Relaxed structures from a DFT study of these cases:
- Cu (Fm-3m)
- pseudomorphic Cu on Ir(111)

They can include metastable forms and reference structures, such as a clean host or a free molecule. Learned potentials proposed many of the starting structures, and made any amorphous part.

Whole layers (CuIr8), relaxed in r2SCAN+rVV10 with the first 2 atoms held:
9
Lattice="2.7111 0 0 1.3555 2.3478 0 0 0 37.5" pbc="T T F"
Ir 1.355 0.783 2
Ir 2.711 1.565 4.214
Ir 0 0 6.406
Ir 1.356 0.783 8.628
Ir 2.712 1.566 10.841
Ir 0.001 0.001 13.059
Ir 1.357 0.783 15.27
Ir 2.712 1.566 17.456
Cu 0.001 0.001 19.532

Whole layers (CuIr8), relaxed in r2SCAN+rVV10 with the first 2 atoms held:
9
Lattice="2.7111 0 0 1.3555 2.3478 0 0 0 37.5" pbc="T T F"
Ir 1.355 0.783 2
Ir 2.711 1.565 4.214
Ir 0 0 6.408
Ir 1.356 0.783 8.63
Ir 2.711 1.565 10.843
Ir 0 0 13.062
Ir 1.356 0.783 15.277
Ir 2.711 1.565 17.457
Cu 1.356 0.783 19.541

Whole layers (CuIr8), relaxed in PBEsol with the first 2 atoms held:
9
Lattice="2.7085 0 0 1.3542 2.3456 0 0 0 37.4648" pbc="T T F"
Ir 1.354 0.782 1.998
Ir 2.708 1.564 4.21
Ir 0 0 6.4
Ir 1.355 0.782 8.619
Ir 2.709 1.564 10.831
Ir 0.001 0.001 13.046
Ir 1.355 0.783 15.254
Ir 2.71 1.565 17.437
Cu 0.001 0.001 19.51

Whole layers (CuIr8), relaxed in rev-vdW-DF2 with the first 2 atoms held:
9
Lattice="2.7288 0 0 1.3644 2.3632 0 0 0 37.7456" pbc="T T F"
Ir 1.364 0.788 2.013
Ir 2.729 1.575 4.241
Ir 0.001 0 6.449
Ir 1.365 0.788 8.685
Ir 2.73 1.576 10.914
Ir 0.002 0.001 13.146
Ir 1.366 0.789 15.372
Ir 2.731 1.577 17.572
Cu 0.002 0.001 19.675

Whole layers (CuIr8), relaxed in RPBE with the first 2 atoms held:
9
Lattice="2.7481 0 0 1.374 2.3799 0 0 0 38.0126" pbc="T T F"
Ir 1.374 0.793 2.027
Ir 2.748 1.587 4.271
Ir 4.121 2.379 6.492
Ir 1.373 0.792 8.745
Ir 2.746 1.585 10.989
Ir 4.12 2.378 13.237
Ir 1.371 0.791 15.478
Ir 2.745 1.585 17.691
Cu 4.119 2.378 19.827

Whole layers (Cu2Ir8), relaxed in r2SCAN+rVV10 with the first 2 atoms held:
10
Lattice="2.7111 0 0 1.3555 2.3478 0 0 0 37.5" pbc="T T F"
Ir 1.355 0.783 2
Ir 2.711 1.565 4.214
Ir 0.001 0.001 6.407
Ir 1.357 0.785 8.631
Ir 2.713 1.568 10.843
Ir 0.002 0.004 13.063
Ir 1.358 0.787 15.273
Ir 2.713 1.57 17.463
Cu 0.003 0.005 19.566
Cu 1.358 0.787 21.457

Whole layers (Cu2Ir8), relaxed in r2SCAN+rVV10 with the first 2 atoms held:
10
Lattice="2.7111 0 0 1.3555 2.3478 0 0 0 37.5" pbc="T T F"
Ir 1.355 0.783 2
Ir 2.711 1.565 4.214
Ir 0.001 0.001 6.407
Ir 1.358 0.784 8.631
Ir 2.714 1.568 10.843
Ir 0.004 0.003 13.062
Ir 1.36 0.786 15.274
Ir 2.716 1.569 17.461
Cu 0.005 0.004 19.569
Cu 2.716 1.569 21.468

Whole layers (Cu2Ir8), relaxed in PBEsol with the first 2 atoms held:
10
Lattice="2.7085 0 0 1.3542 2.3456 0 0 0 37.4648" pbc="T T F"
Ir 1.354 0.782 1.998
Ir 2.708 1.564 4.21
Ir 4.061 2.343 6.401
Ir 1.351 0.777 8.621
Ir 2.704 1.557 10.832
Ir 4.057 2.337 13.049
Ir 1.348 0.773 15.257
Ir 2.702 1.554 17.443
Cu 4.056 2.335 19.546
Cu 1.347 0.771 21.441

Whole layers (Cu2Ir8), relaxed in rev-vdW-DF2 with the first 2 atoms held:
10
Lattice="2.7288 0 0 1.3644 2.3632 0 0 0 37.7456" pbc="T T F"
Ir 1.364 0.788 2.013
Ir 2.729 1.575 4.241
Ir 1.364 2.362 6.449
Ir 1.364 0.786 8.686
Ir 2.728 1.573 10.914
Ir 1.363 2.361 13.147
Ir 1.363 0.785 15.371
Ir 2.728 1.572 17.575
Cu 1.363 2.36 19.7
Cu 1.363 0.784 21.629

Whole layers (Cu2Ir8), relaxed in RPBE with the first 2 atoms held:
10
Lattice="2.7481 0 0 1.374 2.3799 0 0 0 38.0126" pbc="T T F"
Ir 1.374 0.793 2.027
Ir 2.748 1.587 4.271
Ir 1.374 2.377 6.493
Ir 1.374 0.788 8.746
Ir 2.748 1.579 10.99
Ir 1.373 2.37 13.239
Ir 1.373 0.782 15.479
Ir 2.748 1.574 17.696
Cu 1.374 2.367 19.857
Cu 1.374 0.781 21.843

Whole layers (Cu3Ir8), relaxed in r2SCAN+rVV10 with the first 2 atoms held:
11
Lattice="2.7111 0 0 1.3555 2.3478 0 0 0 37.5" pbc="T T F"
Ir 1.355 0.783 2
Ir 2.711 1.565 4.214
Ir 4.065 2.346 6.407
Ir 1.352 0.779 8.63
Ir 2.706 1.56 10.843
Ir 4.06 2.341 13.06
Ir 1.348 0.776 15.271
Ir 2.703 1.558 17.463
Cu 4.059 2.341 19.564
Cu 1.347 0.775 21.494
Cu 2.704 1.56 23.394

Whole layers (Cu3Ir8), relaxed in r2SCAN+rVV10 with the first 2 atoms held:
11
Lattice="2.7111 0 0 1.3555 2.3478 0 0 0 37.5" pbc="T T F"
Ir 1.355 0.783 2
Ir 2.711 1.565 4.214
Ir 1.356 2.347 6.408
Ir 1.356 0.781 8.63
Ir 2.711 1.562 10.844
Ir 1.355 2.344 13.062
Ir 1.354 0.778 15.273
Ir 2.709 1.56 17.465
Cu 1.352 2.341 19.566
Cu 1.348 0.771 21.503
Cu 4.058 2.336 23.41

Whole layers (Cu3Ir8), relaxed in PBEsol with the first 2 atoms held:
11
Lattice="2.7085 0 0 1.3542 2.3456 0 0 0 37.4648" pbc="T T F"
Ir 1.354 0.782 1.998
Ir 2.708 1.564 4.21
Ir 4.062 2.345 6.401
Ir 1.353 0.781 8.62
Ir 2.707 1.563 10.832
Ir 4.061 2.345 13.047
Ir 1.353 0.781 15.255
Ir 2.707 1.563 17.444
Cu 4.062 2.345 19.546
Cu 1.354 0.782 21.481
Cu 2.708 1.564 23.382

Whole layers (Cu3Ir8), relaxed in rev-vdW-DF2 with the first 2 atoms held:
11
Lattice="2.7288 0 0 1.3644 2.3632 0 0 0 37.7456" pbc="T T F"
Ir 1.364 0.788 2.013
Ir 2.729 1.575 4.241
Ir 4.092 2.362 6.449
Ir 1.362 0.786 8.685
Ir 2.726 1.573 10.914
Ir 4.09 2.361 13.145
Ir 1.361 0.785 15.37
Ir 2.726 1.573 17.575
Cu 4.092 2.363 19.701
Cu 1.365 0.789 21.662
Cu 2.73 1.577 23.6

Whole layers (Cu3Ir8), relaxed in RPBE with the first 2 atoms held:
11
Lattice="2.7481 0 0 1.374 2.3799 0 0 0 38.0126" pbc="T T F"
Ir 1.374 0.793 2.027
Ir 2.748 1.587 4.271
Ir 4.121 2.378 6.493
Ir 1.371 0.79 8.747
Ir 2.744 1.581 10.991
Ir 4.116 2.373 13.239
Ir 1.367 0.785 15.479
Ir 2.74 1.577 17.699
Cu 4.112 2.369 19.859
Cu 1.362 0.781 21.881
Cu 2.736 1.574 23.875

Whole layers (CuIr8, net moment 0.6 μB), relaxed in r2SCAN+rVV10 with the first 2 atoms held:
9
Lattice="2.7111 0 0 1.3555 2.3478 0 0 0 37.5" pbc="T T F"
Ir 1.355 0.783 2
Ir 2.711 1.565 4.214
Ir 0 0 6.408
Ir 1.355 0.783 8.629
Ir 2.711 1.565 10.845
Ir 2.711 0 13.059
Ir 1.355 0.782 15.244
Cu 2.71 1.565 17.346
Ir 4.066 2.348 19.402

Whole layers (CuIr8, net moment 0.6 μB), relaxed in r2SCAN+rVV10 with the first 2 atoms held:
9
Lattice="2.7111 0 0 1.3555 2.3478 0 0 0 37.5" pbc="T T F"
Ir 1.355 0.783 2
Ir 2.711 1.565 4.214
Ir 0.002 0.001 6.408
Ir 1.359 0.784 8.629
Ir 2.715 1.568 10.845
Ir 0.005 0.003 13.058
Ir 1.361 0.786 15.243
Cu 2.718 1.569 17.351
Ir 1.363 0.786 19.42

Whole layers (CuIr8), relaxed in PBEsol with the first 2 atoms held:
9
Lattice="2.7085 0 0 1.3542 2.3456 0 0 0 37.4648" pbc="T T F"
Ir 1.354 0.782 1.998
Ir 2.708 1.564 4.21
Ir 0.002 0.001 6.402
Ir 1.359 0.783 8.62
Ir 2.716 1.565 10.835
Ir 0.009 0.002 13.046
Ir 1.364 0.784 15.229
Cu 2.72 1.566 17.33
Ir 0.013 0.003 19.382

Whole layers (CuIr8), relaxed in rev-vdW-DF2 with the first 2 atoms held:
9
Lattice="2.7288 0 0 1.3644 2.3632 0 0 0 37.7456" pbc="T T F"
Ir 1.364 0.788 2.013
Ir 2.729 1.575 4.241
Ir 2.728 0 6.449
Ir 1.363 0.788 8.684
Ir 2.727 1.575 10.916
Ir 2.727 0 13.143
Ir 1.362 0.788 15.343
Cu 2.726 1.575 17.466
Ir 4.091 2.363 19.541

Whole layers (CuIr8), relaxed in RPBE with the first 2 atoms held:
9
Lattice="2.7481 0 0 1.374 2.3799 0 0 0 38.0126" pbc="T T F"
Ir 1.374 0.793 2.027
Ir 2.748 1.587 4.271
Ir 2.748 0 6.493
Ir 1.373 0.793 8.745
Ir 2.747 1.587 10.993
Ir 2.747 0 13.235
Ir 1.373 0.793 15.448
Cu 2.747 1.586 17.61
Ir 4.121 2.38 19.719
